Computed properties of Bi4SnSe4 (C2/m)

Bi4SnSe4 was modelled from Y4SnTe4 (C2/m; itself a constructed crystal) by replacing Y by Bi, then replacing Te by Se.

Method
We optimised the atoms and lattice with plane-wave r2SCAN in VASP, keeping the symmetry. For comparison we relaxed it with PBEsol (VASP) and the machine-learned potential PET-OMat-S.

Computing times, on virtual CPUs of a shared Intel Xeon server
Method | k-points | One run
r2SCAN (VASP) | 6×6×6 | not given
r2SCAN (GPAW) | 6×6×6 | 14 min on 8 CPUs
PBEsol (VASP) | 6×6×6 | not given
MS-B86bl (VASP) | 6×6×6 | not given
HSE06 (VASP) | 3×3×3 | not given
PET-OMat-S | n/a | under 1 s on 1 CPU
One run is the wall time to compute the 9-atom cell from scratch, at fixed geometry with those k-points, plus any analysis of its bands, orbitals and charges, which differs between methods.

A machine-learned potential finds that this structure, once disturbed, distorts and gains at least 20 meV per atom. Spin-orbit coupling is left out of the properties listed below, though the crystal holds Bi.

Properties
Property | r2SCAN | PBEsol | PET-OMat-S
Band gap (eV) | 0.06 | 0.00 | n/a
Formation energy (eV/atom) | −0.231 | −0.221 | −0.179
Volume per atom (Å³) | 32.13 | 31.02 | 33.25
Bulk modulus (GPa) | n/a | n/a | 21

The r2SCAN gap is so narrow that the bands may be crossed or inverted. The tight-binding model GFN1-xTB disagrees on the volume per atom, giving 28.56 Å³.

Stability
At 0 K, PET-OMat-S finds it unstable, with imaginary vibration at the zone centre (down to 43i cm⁻¹).

Structure
The crystal is monoclinic (C2/m). Its primitive cell in POSCAR format:
Bi4SnSe4
1.0
0 -4.2767 0
-3.6604 2.1383 -6.2725
7.1114 2.1383 -6.2844
Bi Sn Se
4 1 4
Direct
0.8046 0.9123 0.6969
0.1954 0.0877 0.3031
0.6035 0.2992 0.9078
0.3965 0.7008 0.0922
0 0 0
0.7864 0.3859 0.1869
0.2136 0.6141 0.8131
0.6054 0.8258 0.385
0.3946 0.1742 0.615